Relaxed structures from a DFT study of these cases:
- an O vacancy with 2 N in place of 2 O beside it near the interface of amorphous HfO2 on amorphous In3GaZn2O8
- an O vacancy near the interface of amorphous HfO2 on amorphous In3GaZn2O8

They can include metastable forms and reference structures, such as a clean host or a free molecule. Learned potentials proposed many of the starting structures, and made any amorphous part.

A periodic cell (Ga10Hf40In30N2O157Zn20, charge +3, net moment 1 μB), relaxed in r2SCAN:
259
Lattice="11 0 0 0 11 0 0 0 26.6804" pbc="T T T"
In 1.741 9.226 0.276
O 4.377 5.72 0.355
O 5.105 10.963 0.501
Ga 0.832 4.066 0.728
O 3.497 8.242 0.748
In 9.626 1.813 0.938
O 10.51 5.376 0.906
Zn 5.111 1.828 1.079
O 0.412 7.766 1.135
O 7.013 5.254 1.413
Zn 6.909 7.338 1.409
O 7.425 9.667 1.489
O 8.855 7.328 1.571
In 9.627 9.381 1.789
O 0.581 2.596 1.889
O 0.721 10.197 1.906
In 1.893 0.944 1.987
O 1.947 5.035 1.972
In 4.896 9.498 1.987
In 3.666 6.497 2.127
In 8.889 5.257 2.333
Zn 7.243 0.387 2.375
O 3.593 2.139 2.395
Ga 0.745 6.438 2.41
O 9.253 0.4 2.473
O 6.428 2.254 2.522
Zn 5.909 4.107 2.468
O 9.153 3.196 2.75
O 5.416 7.593 2.76
O 3.161 10.408 2.942
Zn 3.036 3.772 3.256
O 2.122 7.308 3.335
O 4.593 5.021 3.499
O 5.81 10.678 3.603
O 10.518 5.902 3.67
In 1.567 9.239 3.697
Zn 4.284 0.867 3.824
O 10.287 9.1 3.889
Zn 7.761 2.473 3.953
In -0.001 3.4 3.95
O 0.741 1.285 4.215
O 7.9 5.673 4.219
In 9.991 0.149 4.497
In 5.795 6.626 4.654
In 9.264 7.397 4.661
O 1.877 3.89 4.779
O 8.044 0.719 4.931
O 7.313 8.122 4.962
In 6.699 9.979 5.404
O 3.604 1.425 5.492
O 9.773 3.648 5.615
O 7.056 3.155 5.654
O 3.877 6.995 5.715
Ga 8.096 4.704 5.828
O 1.896 9.394 5.754
In 2.663 5.295 6.091
In 1.612 1.255 6.158
O 6.333 5.549 6.35
O 4.811 9.78 6.448
O 10.699 0.167 6.517
O 9.944 8.025 6.532
Ga 3.384 8.561 6.54
Ga 4.369 0.53 6.924
In 7.736 1.538 6.899
Zn 5.527 3.667 6.917
Zn 0.332 9.298 6.927
O 1.009 5.568 7.295
O 7.583 10.468 7.273
O 8.874 5.399 7.406
O 5.686 1.674 7.474
O 3.814 4.321 7.493
In 10.585 4.026 7.595
O 2.803 0.424 7.865
O 0.893 2.348 7.869
Ga 9.221 7.121 7.904
O 9.093 2.424 8.149
Zn 6.35 6.19 8.112
O 2.777 8.209 8.29
In 10.386 0.746 8.577
Zn 1.512 6.716 8.72
O 7.615 7.613 8.772
O 0.478 9.85 8.833
O 6.355 4.28 8.856
In 7.14 9.735 9.145
Zn 2.26 2.091 9.218
O 10.558 7.2 9.264
In 2.642 9.988 9.435
Zn 5.604 1.517 9.488
In 4.267 4.596 9.541
O 5.248 10.57 9.612
O 5.158 6.584 9.71
O 4.069 2.563 9.844
In 8.056 3.593 9.846
O 10.09 4.418 9.777
O 9.034 10.279 9.915
O 7.372 1.646 10.119
O 2.509 5.893 10.248
Ga 10.382 8.967 10.16
O 2.325 0.635 10.623
O 10.585 1.308 10.567
Ga 9.786 6.091 10.703
In 6.859 6.995 10.908
O 1.788 3.187 11.033
In 3.686 7.342 11.122
O 8.049 5.383 11.25
O 9.201 7.833 11.259
O 6.647 9.026 11.285
O 3.562 9.315 11.32
In 8.73 0.94 11.519
In 10.82 3.177 11.49
O 0.675 9.233 11.488
Ga 5.186 10.244 11.52
Zn 0.868 0.206 11.826
In 3.482 1.987 11.875
O 4.067 4.156 12.031
O 8.853 3.028 12.07
N 0.001 5.579 12.09
In 2.111 4.918 12.193
O 5.279 0.972 12.296
O 5.249 6.758 12.45
In 8.373 8.896 12.824
O 7.716 10.879 12.931
O 2.502 6.839 13.146
O 10.603 0.909 13.196
Zn 8.239 4.45 13.246
Ga 5.078 5.093 13.197
O 10.857 6.133 13.309
In 0.693 8.201 13.269
O 2.399 0.88 13.428
O 1.102 3.62 13.689
O 5.075 9.89 13.66
O 6.411 4.069 13.849
O 7.392 7.463 13.868
Zn 5.626 8.056 13.915
O 9.986 8.978 14.104
Hf 6.21 0.495 14.235
Zn 3.231 10.335 14.261
Hf 0.92 1.668 14.656
Zn 9.717 10.81 14.674
O 2.02 8.795 14.802
N 9.113 5.065 14.945
O 4.138 5.266 14.861
O 4.891 1.895 15.071
Hf 0.091 4.678 15.08
Hf 3.04 7.026 15.262
O 8.039 0.364 15.378
Zn 8.069 6.617 15.42
O 10.356 2.778 15.488
O 4.781 7.96 15.649
O 0.39 0.007 15.725
Hf 5.465 3.851 15.739
O 1.337 6.126 15.835
O 2.231 2.348 16.106
O 5.802 10.758 16.203
O 7.048 2.575 16.337
O 3.056 10.655 16.26
Hf 8.697 3.644 16.484
O 6.722 5.228 16.465
Hf 1.364 9.663 16.805
Hf 4.24 1.106 16.884
O 7.596 7.818 16.958
Hf 5.745 8.874 17.19
Hf 7.654 0.735 17.295
O 0.234 4.427 17.28
O 4.346 3.383 17.368
O 2.545 7.818 17.353
O 10.764 8.154 17.38
O 9.394 10.633 17.723
Hf 2.069 3.288 17.821
Hf 0.899 6.49 17.888
O 9.099 2.138 18.029
O 8.7 4.786 18.073
Hf 9.007 8.703 18.336
O 5.831 1.194 18.351
Hf 6.976 5.994 18.351
O 5.3 7.335 18.438
O 4.451 9.838 18.51
O 7.15 9.911 18.479
O 1.274 10.643 18.554
O 3.226 1.756 18.674
O 2.239 5.103 18.802
O 0.7 2.239 18.87
Hf 10.457 0.579 19.182
Hf 10.074 3.715 19.326
O 5.959 4.697 19.298
Hf 5.156 2.922 19.494
O 10.706 5.823 19.511
O 8.29 7.133 19.482
Hf 3.633 8.1 19.464
O 1.516 7.621 19.725
O 10.017 9.348 19.969
Hf 5.868 10.661 20.046
Hf 2.474 0.596 20.177
O 6.779 2.374 20.484
O 9.778 1.957 20.565
O 8.685 4.457 20.612
O 4.474 0.989 20.745
Hf 1.539 5.674 20.746
O 3.631 6.522 20.727
O 2.671 9.65 20.77
O 5.042 8.998 20.914
O 0.546 0.177 20.978
O 0.451 3.927 21.009
Hf 9.283 6.293 21.14
O 4.244 3.651 21.167
Hf 0.649 9.018 21.219
O 7.343 10.591 21.331
O 2.231 1.889 21.733
Hf 7.503 3.432 21.948
O 0.111 6.925 21.869
Hf 0.204 2.097 22.094
O 8.04 7.569 22.086
Hf 4.418 5.454 22.296
O 6.426 5.154 22.36
O 2.253 5.563 22.61
Hf 3.882 9.085 22.648
Hf 4.121 2.115 22.682
Hf 8.201 9.483 22.66
O 1.946 8.515 22.841
O 10.224 9.35 22.786
O 8.875 5.306 23.016
O 4.173 10.992 23.119
O 6.196 2.312 23.198
O 8.96 2.548 23.178
O 4.805 7.332 23.29
O 0.568 0.644 23.709
O 4.055 4.001 23.668
O 0.449 3.224 23.793
Hf 7.273 6.55 23.806
Hf 1.365 6.833 23.887
O 8.625 10.882 24.217
O 7.269 8.612 24.256
Hf 9.744 4.181 24.516
Hf 7.538 1.654 24.627
O 3.2 1.788 24.56
Hf 10.503 10.212 24.704
O 6.135 0.164 24.899
O 10.935 5.868 24.915
O 3.747 9.158 24.87
O 5.767 5.759 24.996
O 2.817 6.279 25.097
Hf 4.128 0.085 25.275
Hf 1.171 1.864 25.256
O 0.582 8.464 25.255
O 8.023 3.491 25.37
O 8.431 6.225 25.458
Hf 3.866 4.29 25.639
Hf 4.514 7.352 25.626
Hf 7.276 9.89 26.097
O 10.854 0.531 26.196
O 10.584 3.101 26.174
O 9.281 9.131 26.217
O 2.163 3.477 26.274
Zn 6.772 4.62 26.296
O 5.299 3.116 26.363
Hf 10.032 7.092 26.364
O 2.397 0.278 26.513
O 7.95 0.959 26.588
O 6.069 8.263 26.567

A periodic cell (Ga10Hf40In30N2O157Zn20, charge +4, net moment 2 μB), relaxed in HSE06:
259
Lattice="11 0 0 0 11 0 0 0 26.6804" pbc="T T T"
In 1.716 9.215 0.312
O 4.297 5.729 0.366
O 5.08 0.018 0.566
Ga 0.808 4.059 0.75
O 3.461 8.232 0.772
In 9.635 1.776 0.944
O 10.513 5.384 0.955
Zn 5.12 1.919 1.118
O 0.389 7.762 1.166
O 6.966 5.255 1.37
Zn 6.871 7.297 1.39
O 8.831 7.324 1.507
O 7.482 9.648 1.479
O 0.597 2.531 1.852
In 9.618 9.332 1.883
In 1.914 0.884 1.986
In 4.882 9.47 1.96
O 0.719 10.159 1.959
O 1.856 4.982 2.091
In 3.626 6.464 2.156
Zn 7.229 0.383 2.287
In 8.839 5.274 2.301
O 3.559 2.118 2.389
O 9.253 0.383 2.533
Ga 0.663 6.43 2.453
O 6.387 2.231 2.632
O 9.148 3.177 2.669
Zn 6.085 4.181 2.741
O 5.378 7.574 2.781
O 3.175 10.366 2.968
Zn 3.017 3.727 3.273
O 2.075 7.261 3.371
O 4.501 5.008 3.557
O 5.858 10.601 3.583
Zn 4.381 0.862 3.736
O 10.36 5.987 3.702
In 1.605 9.212 3.748
In 10.984 3.286 3.815
Zn 7.846 2.319 3.972
O 7.491 5.242 3.957
O 10.343 9.085 4.005
O 0.766 1.247 4.178
In 10.042 0.127 4.545
In 5.813 6.577 4.634
O 1.82 3.745 4.87
O 7.434 7.985 4.941
In 9.458 7.398 5.019
O 8.104 0.601 5.054
In 6.752 9.862 5.331
O 3.651 1.452 5.381
O 9.748 3.491 5.458
Ga 8.019 4.604 5.621
O 7.085 2.997 5.686
O 3.942 6.931 5.78
O 1.948 9.233 5.818
In 1.681 1.607 6.048
In 2.697 5.268 6.017
O 6.368 5.466 6.313
O 4.815 9.751 6.392
O 10.847 0.292 6.536
O 9.142 5.772 6.561
Ga 3.461 8.504 6.557
Ga 4.314 0.493 6.789
Zn 5.521 3.571 6.77
O 10.063 8.193 6.843
In 7.677 1.424 7.022
Zn 0.446 9.46 7.005
O 1.059 5.662 7.214
In 10.566 4.137 7.304
O 7.392 10.358 7.284
O 5.605 1.593 7.437
O 3.807 4.214 7.389
O 2.756 0.585 7.773
O 0.929 2.563 7.824
O 9.141 2.493 8.049
Ga 9.452 6.93 8.019
Zn 6.645 6.065 8.073
O 3.015 8.253 8.441
In 10.562 0.952 8.496
O 6.435 4.128 8.667
Zn 1.568 6.765 8.67
O 7.809 7.453 8.728
In 7.097 9.447 9.046
O 0.568 9.991 8.967
O 9.615 5.039 9.118
Zn 2.23 2.263 9.262
In 4.435 4.573 9.341
In 2.695 10.201 9.349
Zn 5.452 1.424 9.399
O 10.798 7.309 9.461
In 8.096 3.504 9.693
O 5.494 6.375 9.706
O 4.813 10.57 9.703
O 7.305 1.497 9.764
O 8.915 10.141 9.801
O 4.061 2.647 9.915
O 2.757 5.951 10.063
Ga 10.347 9.031 10.095
In 4.057 7.582 10.414
O 10.433 1.314 10.505
O 2.351 0.706 10.714
Ga 9.755 6.063 10.714
O 1.529 3.191 10.935
O 6.157 8.857 10.897
In 8.511 0.719 11.217
O 8.018 5.256 11.215
O 9.019 7.74 11.231
In 6.959 6.988 11.296
O 3.153 9.085 11.464
Ga 5.005 10.231 11.565
Zn 0.761 0.347 11.682
O 8.677 2.822 11.77
In 2.06 4.97 11.758
O 0.051 9.501 11.805
In 3.587 2.025 11.923
In 10.74 3.009 11.925
O 10.898 5.325 11.963
O 5.452 0.962 12.244
O 3.895 4.095 12.193
O 5.091 6.792 12.461
Zn 7.871 4.181 12.843
In 1.501 8.426 12.822
O 8.041 10.609 12.905
In 9.135 8.784 13.027
O 10.846 1.271 13.149
Ga 4.804 5.173 13.298
O 2.142 6.457 13.33
O 2.645 1.027 13.526
O 5.074 9.891 13.529
O 1.044 3.796 13.733
O 7.521 7.626 13.705
O 6.301 4.265 13.831
O 10.696 7.63 13.786
Zn 5.649 8.081 13.867
Hf 0.289 5.714 14.14
Hf 6.315 0.435 14.203
N 9.227 4.642 14.295
Zn 3.345 10.439 14.403
Zn 9.804 0.615 14.744
Hf 1.21 1.947 14.683
O 2.316 8.759 14.691
O 4.156 5.302 15.041
O 5.188 1.924 15.087
N 9.331 5.486 15.236
O 8.04 0.466 15.33
Zn 7.764 6.798 15.417
O 0.528 10.903 15.392
Hf 3.097 7.017 15.477
O 10.431 2.359 15.582
O 4.892 7.975 15.65
Hf 5.714 3.917 15.811
O 1.286 6.034 15.891
O 5.825 10.738 16.121
O 2.435 2.384 16.2
O 3.093 10.716 16.329
O 7.411 2.821 16.367
O 6.677 5.535 16.445
Hf 9.26 3.627 16.573
Hf 1.353 9.738 16.751
Hf 4.319 1.207 16.88
O 7.651 7.987 16.963
Hf 5.786 8.941 17.225
Hf 7.732 0.875 17.297
O 2.534 7.823 17.313
O 4.558 3.389 17.355
O 10.785 8.208 17.372
O 0.158 4.193 17.547
O 9.449 10.722 17.663
Hf 2.035 3.316 17.913
Hf 0.843 6.506 17.908
O 8.735 4.84 18.075
O 9.214 2.161 18.154
O 5.924 1.268 18.293
Hf 9.036 8.806 18.34
Hf 7.071 6.029 18.392
O 5.348 7.408 18.473
O 4.505 9.899 18.54
O 7.203 10.031 18.484
O 1.256 10.694 18.481
O 3.327 1.839 18.677
O 2.245 5.153 18.776
O 0.852 2.178 19.078
Hf 10.47 0.591 19.249
O 6.016 4.754 19.31
Hf 5.218 2.978 19.502
Hf 10.107 3.748 19.464
O 8.352 7.234 19.495
Hf 3.697 8.157 19.521
O 10.723 5.883 19.552
O 1.545 7.665 19.707
O 10.056 9.49 19.948
Hf 2.486 0.68 20.148
Hf 5.897 10.713 20.068
O 6.819 2.391 20.499
O 8.658 4.534 20.628
O 4.498 1.029 20.739
O 9.817 1.989 20.657
O 3.644 6.551 20.732
Hf 1.565 5.751 20.76
O 2.684 9.711 20.753
O 5.053 9.047 20.943
O 0.6 0.198 21.005
O 0.476 3.998 21.056
O 4.293 3.688 21.175
Hf 9.295 6.347 21.182
Hf 0.688 9.076 21.233
O 7.351 10.598 21.364
O 2.269 1.928 21.742
O 0.134 6.983 21.877
Hf 7.517 3.46 21.986
Hf 0.266 2.122 22.139
O 8.041 7.594 22.119
Hf 4.423 5.484 22.321
O 6.43 5.174 22.41
O 2.266 5.62 22.614
Hf 4.142 2.142 22.702
Hf 3.895 9.135 22.688
Hf 8.2 9.506 22.704
O 1.959 8.564 22.842
O 10.224 9.386 22.79
O 8.885 5.323 23.022
O 4.196 0.037 23.151
O 6.209 2.333 23.218
O 8.938 2.584 23.232
O 4.804 7.367 23.299
O 0.577 0.675 23.728
O 4.045 4.024 23.67
O 0.446 3.247 23.827
Hf 7.275 6.557 23.835
Hf 1.357 6.875 23.899
O 7.282 8.611 24.295
O 8.628 10.895 24.252
O 3.197 1.811 24.591
Hf 9.726 4.21 24.558
Hf 7.532 1.671 24.66
Hf 10.516 10.228 24.721
O 6.145 0.17 24.946
O 10.95 5.892 24.933
O 3.767 9.193 24.884
O 5.754 5.8 25.03
O 2.816 6.309 25.08
Hf 4.139 0.118 25.322
Hf 1.169 1.89 25.282
O 0.606 8.49 25.269
O 8.017 3.494 25.409
O 8.46 6.198 25.447
Hf 3.84 4.306 25.641
Hf 4.492 7.371 25.648
Hf 7.313 9.882 26.107
O 10.855 0.546 26.205
O 10.571 3.112 26.196
O 9.31 9.134 26.207
O 5.266 3.104 26.32
O 2.144 3.511 26.296
Zn 6.715 4.579 26.305
Hf 10.023 7.114 26.378
O 2.382 0.256 26.535
O 7.946 0.958 26.631
O 6.024 8.316 26.608

A periodic cell (Ga10Hf40In30N2O157Zn20, charge +4), relaxed in HSE06:
259
Lattice="11 0 0 0 11 0 0 0 26.6804" pbc="T T T"
In 1.715 9.215 0.317
O 4.296 5.726 0.366
O 5.087 0.01 0.563
Ga 0.804 4.059 0.753
O 3.458 8.229 0.772
In 9.629 1.773 0.947
O 10.509 5.383 0.951
Zn 5.126 1.912 1.119
O 0.381 7.763 1.166
O 6.966 5.246 1.368
Zn 6.866 7.289 1.393
O 8.825 7.318 1.502
O 7.484 9.651 1.481
O 0.593 2.53 1.851
In 9.619 9.326 1.884
In 1.911 0.885 1.995
In 4.882 9.465 1.962
O 0.72 10.157 1.962
O 1.851 4.979 2.095
In 3.625 6.459 2.158
Zn 7.233 0.374 2.311
In 8.838 5.271 2.303
O 3.561 2.117 2.386
O 9.256 0.379 2.532
Ga 0.662 6.431 2.454
O 6.386 2.222 2.639
O 9.147 3.174 2.671
Zn 6.086 4.173 2.742
O 5.377 7.569 2.782
O 3.177 10.366 2.968
Zn 3.019 3.725 3.278
O 2.075 7.263 3.364
O 4.503 5.003 3.553
O 5.858 10.591 3.59
Zn 4.388 0.863 3.733
O 10.358 5.985 3.7
In 10.986 3.287 3.817
In 1.608 9.211 3.751
Zn 7.848 2.323 3.98
O 7.49 5.236 3.959
O 10.343 9.08 4.002
O 0.769 1.245 4.17
In 10.044 0.122 4.542
In 5.81 6.569 4.637
O 1.825 3.739 4.876
O 7.432 7.976 4.937
In 9.456 7.394 5.02
O 8.105 0.595 5.05
In 6.754 9.852 5.34
O 3.657 1.448 5.378
O 9.749 3.493 5.458
Ga 8.017 4.603 5.627
O 7.087 2.995 5.694
O 3.94 6.917 5.778
O 1.951 9.22 5.819
In 1.686 1.604 6.041
In 2.704 5.25 6.043
O 6.368 5.462 6.319
O 4.814 9.741 6.392
O 10.858 0.283 6.525
O 9.142 5.772 6.567
Ga 3.462 8.488 6.56
Ga 4.32 0.486 6.784
Zn 5.527 3.567 6.8
O 10.049 8.199 6.84
In 7.683 1.415 7.02
Zn 0.448 9.447 7.004
O 1.058 5.654 7.224
In 10.563 4.134 7.312
O 7.398 10.35 7.287
O 5.613 1.582 7.435
O 3.814 4.212 7.423
O 2.761 0.579 7.767
O 0.935 2.558 7.814
O 9.144 2.484 8.046
Ga 9.441 6.938 8.021
Zn 6.638 6.061 8.08
O 3.019 8.237 8.443
In 10.569 0.944 8.48
O 6.439 4.125 8.685
Zn 1.572 6.744 8.69
O 7.799 7.454 8.742
O 0.574 9.981 8.961
O 9.611 5.022 9.123
In 7.079 9.46 9.061
Zn 2.251 2.249 9.239
In 2.711 10.182 9.33
Zn 5.471 1.399 9.398
In 4.442 4.559 9.388
O 10.79 7.301 9.448
In 8.1 3.493 9.705
O 5.496 6.374 9.713
O 4.846 10.536 9.682
O 7.32 1.482 9.77
O 8.919 10.129 9.801
O 4.079 2.614 9.897
O 2.757 5.948 10.088
Ga 10.35 9.02 10.093
In 4.06 7.566 10.445
O 10.454 1.318 10.483
O 2.379 0.677 10.699
Ga 9.768 6.047 10.717
O 1.594 3.166 10.941
O 6.183 8.862 10.933
In 8.54 0.706 11.216
O 8.028 5.237 11.237
O 9.031 7.723 11.242
In 6.976 6.976 11.276
O 3.184 9.091 11.481
Zn 0.779 0.33 11.644
Ga 4.997 10.22 11.565
O 8.7 2.803 11.774
In 2.093 4.956 11.803
O 0.065 9.492 11.791
In 3.579 2.035 11.904
In 10.771 3.016 11.89
O 10.945 5.311 11.926
O 3.977 4.114 12.121
O 5.446 0.952 12.242
O 5.121 6.794 12.465
In 1.499 8.414 12.824
Zn 7.889 4.146 12.875
O 8.088 10.616 12.926
In 9.14 8.759 13.045
O 10.886 1.267 13.105
Ga 4.834 5.172 13.293
O 2.19 6.48 13.354
O 2.656 1.047 13.525
O 5.079 9.897 13.553
O 1.17 3.801 13.683
O 7.531 7.629 13.755
O 10.722 7.62 13.777
O 6.311 4.254 13.864
Zn 5.667 8.086 13.871
N 9.351 4.787 14.116
Hf 6.304 0.451 14.197
Hf 0.295 5.679 14.162
Zn 3.338 10.444 14.392
Zn 9.773 0.684 14.65
Hf 1.215 1.973 14.654
O 2.271 8.791 14.712
O 4.144 5.298 15.02
O 5.165 1.914 15.102
N 9.34 5.579 15.078
O 8.034 0.524 15.315
O 0.482 0.005 15.439
O 10.347 2.533 15.364
Zn 7.718 6.734 15.451
Hf 3.079 7.018 15.455
O 4.873 7.982 15.647
Hf 5.673 3.922 15.829
O 1.32 6.002 15.936
O 2.399 2.363 16.213
O 5.862 10.752 16.151
O 3.092 10.711 16.323
O 7.372 2.837 16.407
O 6.575 5.552 16.492
Hf 9.239 3.573 16.645
Hf 1.329 9.771 16.73
Hf 4.301 1.196 16.895
O 7.631 7.976 16.977
Hf 5.767 8.93 17.225
Hf 7.684 0.841 17.281
O 2.525 7.841 17.317
O 4.501 3.393 17.368
O 10.777 8.232 17.365
O 0.148 4.128 17.554
O 9.415 10.735 17.678
Hf 2.05 3.318 17.92
Hf 0.856 6.545 17.904
O 8.762 4.947 17.989
O 9.22 2.17 18.13
O 5.906 1.27 18.306
Hf 9.021 8.807 18.341
Hf 7.052 6.046 18.412
O 5.338 7.419 18.495
O 4.492 9.909 18.538
O 7.183 10.024 18.492
O 1.242 10.701 18.48
O 3.319 1.826 18.687
O 2.226 5.159 18.788
O 0.862 2.179 19.108
Hf 10.465 0.586 19.258
O 6.016 4.743 19.313
Hf 5.209 2.975 19.513
Hf 10.149 3.764 19.482
O 10.729 5.887 19.549
O 8.344 7.253 19.514
Hf 3.679 8.176 19.522
O 1.536 7.68 19.712
O 10.052 9.497 19.946
Hf 5.887 10.716 20.075
Hf 2.471 0.691 20.164
O 6.814 2.391 20.502
O 9.81 2.003 20.65
O 8.639 4.544 20.575
O 3.633 6.564 20.734
O 4.489 1.036 20.75
Hf 1.565 5.766 20.76
O 2.671 9.721 20.76
O 5.041 9.056 20.947
O 0.582 0.201 21.017
O 0.464 4.01 21.076
O 4.277 3.692 21.175
Hf 9.291 6.346 21.177
Hf 0.676 9.08 21.241
O 7.343 10.595 21.369
O 2.256 1.932 21.76
O 0.127 6.989 21.876
Hf 7.528 3.467 21.979
O 8.046 7.589 22.13
Hf 0.249 2.119 22.155
Hf 4.417 5.488 22.318
O 6.425 5.175 22.402
O 2.263 5.622 22.616
Hf 4.138 2.147 22.708
Hf 3.888 9.138 22.694
Hf 8.191 9.504 22.711
O 1.952 8.566 22.847
O 10.216 9.386 22.794
O 8.878 5.296 22.998
O 4.187 0.041 23.156
O 6.213 2.342 23.209
O 8.95 2.576 23.224
O 4.798 7.366 23.299
O 0.568 0.675 23.734
O 4.046 4.029 23.672
O 0.448 3.247 23.834
Hf 7.269 6.552 23.832
Hf 1.357 6.875 23.903
O 7.268 8.608 24.298
O 8.623 10.892 24.253
O 3.196 1.817 24.598
Hf 9.725 4.212 24.558
Hf 7.531 1.67 24.653
Hf 10.51 10.225 24.727
O 6.141 0.174 24.941
O 10.947 5.891 24.93
O 3.767 9.193 24.886
O 5.754 5.8 25.032
O 2.813 6.31 25.085
Hf 4.136 0.12 25.325
Hf 1.167 1.888 25.29
O 0.602 8.488 25.273
O 8.01 3.495 25.394
O 8.467 6.187 25.429
Hf 3.836 4.304 25.644
Hf 4.491 7.371 25.651
Hf 7.304 9.886 26.113
O 10.852 0.541 26.211
O 10.564 3.108 26.195
O 9.301 9.13 26.204
O 5.262 3.102 26.323
O 2.138 3.513 26.297
Zn 6.71 4.572 26.304
Hf 10.019 7.113 26.377
O 2.381 0.257 26.537
O 7.944 0.962 26.624
O 6.021 8.315 26.616
